Relaxed crystal structures

Y2O2Te (P-3m1), relaxed in r2SCAN+rVV10:
{"group": "P-3m1", "cell": {"a": 3.893, "c": 7.187}, "sites": [["Y", "2d", "1/3", "2/3", 0.3053], ["O", "2d", "1/3", "2/3", 0.6192], ["Te", "1a", 0, 0, 0]]}

Sc2O2Te (C2/c), relaxed in r2SCAN+rVV10:
{"group": "C2/c", "cell": {"a": 12.516, "b": 3.832, "c": 7.251, "beta": 106.66}, "sites": [["Sc", "8f", 0.1706, 0.0028, 0.0859], ["O", "8f", 0.256, 0.0061, 0.3779], ["Te", "4e", 0, 0.6534, 0.25]]}

Sc2O2Te (P21/m), relaxed in r2SCAN+rVV10:
{"group": "P2_1/m", "cell": {"a": 6.369, "b": 3.854, "c": 7.175, "beta": 106.19}, "sites": [["Sc", "2e", 0.155, 0.25, 0.4098], ["Sc", "2e", 0.1585, 0.25, 0.9191], ["O", "2e", 0.9766, 0.25, 0.122], ["O", "2e", 0.9861, 0.25, 0.6191], ["Te", "2e", 0.5407, 0.25, 0.7599]]}

Hf2N2Te (P21/m), relaxed in r2SCAN+rVV10:
{"group": "P2_1/m", "cell": {"a": 6.457, "b": 3.974, "c": 7.257, "beta": 106.07}, "sites": [["Hf", "2e", 0.1492, 0.25, 0.4115], ["Hf", "2e", 0.1457, 0.25, 0.9111], ["N", "2e", 0.9761, 0.25, 0.1218], ["N", "2e", 0.9751, 0.25, 0.6161], ["Te", "2e", 0.5313, 0.25, 0.7595]]}

Sn2TeI2 (Pnma), relaxed in r2SCAN+rVV10:
{"group": "Pnma", "cell": {"a": 11.614, "b": 4.456, "c": 14.503}, "sites": [["Sn", "4c", 0.5247, 0.25, 0.2367], ["Sn", "4c", 0.6652, 0.75, 0.4983], ["Te", "4c", 0.4501, 0.75, 0.3874], ["I", "4c", 0.5923, 0.75, 0.0998], ["I", "4c", 0.7593, 0.25, 0.3352]]}

Sn2TeI2 (P21/m), relaxed in r2SCAN+rVV10:
{"group": "P2_1/m", "cell": {"a": 7.76, "b": 4.482, "c": 10.987, "beta": 91.77}, "sites": [["Sn", "2e", 0.0795, 0.25, 0.3348], ["Sn", "2e", 0.2301, 0.75, 1.0107], ["Te", "2e", 0.9168, 0.75, 0.1643], ["I", "2e", 0.2537, 0.75, 0.5087], ["I", "2e", 0.4214, 0.25, 0.1832]]}
